Relaxed structures: Fm-3m NbN(100) on Pm-3n V3Sn(100)

5 cells of NbN(100) on 2 of V3Sn(100), with [031] along [011]; the film is strained by +0.1% and +0.1% in the plane and +0.2% along its normal. The learned potential PET-MAD placed the film on the substrate, for up to three pairs of terminations. DFT then relaxed up to 6 Å on each side of the interface, with the rest of the substrate held and the rest of the film rigid, and the same atoms of each slab alone.

The interface (30 N, 30 Nb, 10 Sn and 30 V atoms), relaxed in r2SCAN+rVV10:
100
Lattice="4.9276 4.9276 0 -4.9276 4.9276 0 0 0 38.4" pbc="T T F"
Sn -2.469 7.374 7.193
Sn 2.459 7.374 7.193
V -3.979 4.91 7.407
V -0.957 4.912 7.407
V 0.949 4.91 7.407
V 3.971 4.912 7.407
V -0.003 2.452 8.524
V -0.003 7.38 8.524
V -2.469 3.655 9.758
V 2.459 3.655 9.758
V -2.469 6.181 9.767
V 2.459 6.181 9.767
Sn -0.003 4.913 9.893
Sn -0.003 9.841 9.893
V -0.001 2.45 11.003
V -0.001 7.378 11.003
Sn -2.464 2.464 12.266
Sn 2.464 2.464 12.266
V -3.696 4.928 12.266
V -1.232 4.928 12.266
V 1.232 4.928 12.266
V 3.696 4.928 12.266
V 0.004 2.54 13.552
V -0.005 7.313 13.558
Sn -4.927 4.927 14.588
V 2.487 3.73 14.659
V -2.488 6.122 14.665
V -2.469 3.66 14.783
V 2.468 6.195 14.786
Sn 0 4.925 14.964
V -0.054 2.344 15.945
V 0.037 7.508 15.948
V -3.619 4.874 16.92
V 3.605 4.981 16.907
Sn 2.454 2.469 17.04
Sn 2.459 7.391 17.463
V 1.202 4.717 18.116
V -1.223 5.151 18.12
V 0.236 1.581 18.299
V -0.251 8.289 18.3
Nb 2.46 2.466 19.926
Nb 3.375 5.485 19.936
Nb -3.422 4.385 20.009
Nb -0.569 3.388 20.096
N 1.44 4.419 20.147
N -1.459 5.424 20.099
Nb 0.562 6.465 20.08
N 0.532 1.466 20.29
N -0.546 8.404 20.282
N 2.447 7.4 20.401
N 3.444 5.429 22.16
N -2.451 7.386 22.223
N -0.546 3.483 22.334
N -3.458 4.458 22.306
Nb -1.528 5.45 22.347
N 0.452 6.353 22.306
Nb 0.455 1.514 22.48
Nb 1.51 4.364 22.454
Nb 2.386 7.345 22.54
Nb -0.473 8.417 22.473
Nb 3.408 5.388 24.343
Nb 2.253 2.488 24.521
N -1.502 5.405 24.523
Nb -0.329 3.361 24.589
Nb -3.54 4.236 24.574
N 1.456 4.587 24.643
Nb 0.529 6.573 24.556
N 0.437 1.27 24.677
N -2.31 2.428 24.709
N -0.707 8.363 24.673
Nb 0.468 1.465 26.774
N 2.439 2.451 26.774
N -0.518 3.436 26.774
N -3.475 4.422 26.774
Nb 1.453 4.422 26.774
Nb -1.504 5.407 26.774
N 3.424 5.407 26.774
N 0.468 6.393 26.774
Nb 2.438 7.378 26.774
Nb -0.518 8.364 26.774
N 0.472 1.47 28.937
N 1.458 4.427 28.937
N -1.499 5.412 28.937
N 2.443 7.384 28.937
N -0.513 8.369 28.937
Nb 2.442 2.457 29.125
Nb -0.514 3.442 29.125
Nb -3.471 4.428 29.125
Nb 3.428 5.413 29.125
Nb 0.472 6.399 29.125
Nb 0.47 1.467 31.047
Nb 1.456 4.424 31.047
Nb -1.501 5.409 31.047
Nb 2.441 7.38 31.047
Nb -0.515 8.366 31.047
N 2.443 2.453 31.323
N -0.513 3.438 31.323
N -3.47 4.424 31.323
N 3.429 5.409 31.323
N 0.472 6.395 31.323

The strained slab of Fm-3m NbN(100) alone (30 N and 30 Nb atoms), relaxed in r2SCAN+rVV10:
60
Lattice="4.9276 4.9276 0 -4.9276 4.9276 0 0 0 25.6" pbc="T T F"
N 0.485 1.412 7.146
N -2.422 2.445 7.122
N 1.468 4.46 7.138
N -1.483 5.409 7.231
N -0.542 8.358 7.164
Nb 3.442 5.412 7.435
Nb 2.378 2.459 7.478
Nb -0.436 3.428 7.477
Nb -3.449 4.34 7.476
Nb 0.504 6.453 7.478
Nb 0.533 1.604 9.422
Nb 1.434 4.282 9.427
Nb 2.312 7.416 9.408
Nb -0.367 8.314 9.443
Nb -1.503 5.389 9.466
N 3.443 5.409 9.479
N -0.637 3.428 9.583
N -3.47 4.551 9.586
N 0.472 6.246 9.582
N -2.333 7.367 9.585
N 0.509 1.311 11.642
N -2.329 2.475 11.635
N 1.49 4.574 11.651
N -1.484 5.399 11.748
N -0.665 8.381 11.66
Nb 2.268 2.5 11.795
Nb -0.3 3.376 11.785
Nb -3.523 4.209 11.786
Nb 3.453 5.477 11.787
Nb 0.528 6.569 11.793
Nb 0.477 1.442 13.908
N -0.509 3.413 13.908
N -3.466 4.399 13.908
Nb 1.462 4.399 13.908
Nb -1.495 5.385 13.908
N 3.433 5.385 13.908
N 0.476 6.37 13.908
N -2.48 7.356 13.908
Nb 2.448 7.356 13.908
Nb -0.509 8.341 13.908
N 0.481 1.448 16.071
N 1.467 4.404 16.071
N -1.49 5.389 16.071
N 2.452 7.361 16.071
N -0.504 8.346 16.071
Nb -0.505 3.419 16.258
Nb -3.462 4.405 16.258
Nb 3.437 5.39 16.258
Nb 0.48 6.376 16.258
Nb -2.476 7.361 16.258
Nb 0.479 1.444 18.18
Nb 1.465 4.401 18.18
Nb -1.492 5.386 18.18
Nb 2.45 7.357 18.18
Nb -0.506 8.343 18.18
N -0.504 3.415 18.456
N -3.461 4.401 18.456
N 3.438 5.386 18.456
N 0.481 6.372 18.456
N -2.475 7.357 18.456

The interface (30 N, 30 Nb, 10 Sn and 30 V atoms), relaxed in r2SCAN+rVV10:
100
Lattice="4.9276 4.9276 0 -4.9276 4.9276 0 0 0 38.4" pbc="T T F"
V -0.025 2.463 6.959
V -0.025 7.391 6.959
Sn -4.923 4.926 7.885
Sn 0.005 4.926 7.885
V -2.46 3.518 8.025
V 2.467 3.518 8.025
V -2.46 6.334 8.035
V 2.467 6.334 8.035
V 0.009 2.463 9.149
V 0.009 7.39 9.149
Sn -2.454 2.466 10.515
V -3.699 4.929 10.469
V -1.214 4.931 10.464
V 1.228 4.929 10.469
V 3.714 4.931 10.464
Sn -2.454 7.393 10.515
V 0.009 2.465 11.713
V 0.009 7.392 11.713
Sn 0 0 12.925
V -2.464 3.696 12.925
V 2.464 3.696 12.925
Sn 0 4.928 12.925
V -2.464 6.16 12.925
V 2.464 6.16 12.925
V -0.006 2.466 14.18
V -0.007 7.392 14.201
V 3.685 4.908 15.347
Sn 2.413 2.514 15.383
V -3.701 4.903 15.401
V -1.246 4.955 15.38
V 1.227 4.951 15.355
Sn 2.503 7.342 15.374
V 0.001 7.395 16.497
V -0.011 2.459 16.912
V -2.391 3.765 17.622
V -2.594 6.092 17.638
Sn 0.01 5.079 17.783
Sn -0.064 9.696 17.8
V 2.276 3.525 18.146
V 2.6 6.335 18.13
Nb -0.024 2.48 19.715
N 1.97 3.411 20.124
Nb -3.05 3.525 20.07
Nb -1.902 6.318 20.094
N 2.937 6.459 20.099
Nb 3.895 4.491 20.434
Nb 0.976 5.434 20.39
N -0.972 4.316 20.489
N -4 5.538 20.488
N -0.029 7.394 20.484
Nb 1.971 3.439 22.344
Nb 3.001 6.334 22.34
N -2.958 3.404 22.426
N -2.044 6.402 22.418
N -0.008 2.486 22.52
Nb -1.027 4.446 22.613
Nb -4.028 5.403 22.589
N 1.031 5.361 22.596
Nb 0.006 7.258 22.624
N 3.933 4.309 22.651
Nb -2.991 3.519 24.649
N 2.791 6.454 24.599
Nb -0.067 2.268 24.747
N 1.983 3.428 24.712
Nb -1.758 6.332 24.683
N -0.957 4.25 24.784
Nb 3.985 4.646 24.798
N -3.77 5.485 24.776
Nb 0.846 5.454 24.778
N 0.003 7.565 24.793
N 0.008 2.405 26.914
N -2.948 3.391 26.914
Nb 1.979 3.391 26.914
Nb -0.977 4.376 26.914
N 3.95 4.376 26.914
Nb -3.934 5.362 26.914
N 0.994 5.362 26.914
N -1.963 6.347 26.914
Nb 2.965 6.347 26.914
Nb 0.008 7.333 26.914
N 1.984 3.396 29.077
N -0.972 4.381 29.077
N -3.929 5.367 29.077
N 2.97 6.352 29.077
N 0.013 7.338 29.077
Nb 0.012 2.411 29.265
Nb -2.944 3.397 29.265
Nb 3.954 4.382 29.265
Nb 0.998 5.367 29.265
Nb -1.959 6.353 29.265
Nb 1.982 3.392 31.187
Nb -0.974 4.378 31.187
Nb -3.931 5.363 31.187
Nb 2.968 6.349 31.187
Nb 0.011 7.334 31.187
N 0.013 2.407 31.463
N -2.943 3.392 31.463
N 3.955 4.378 31.463
N 0.999 5.363 31.463
N -1.958 6.349 31.463
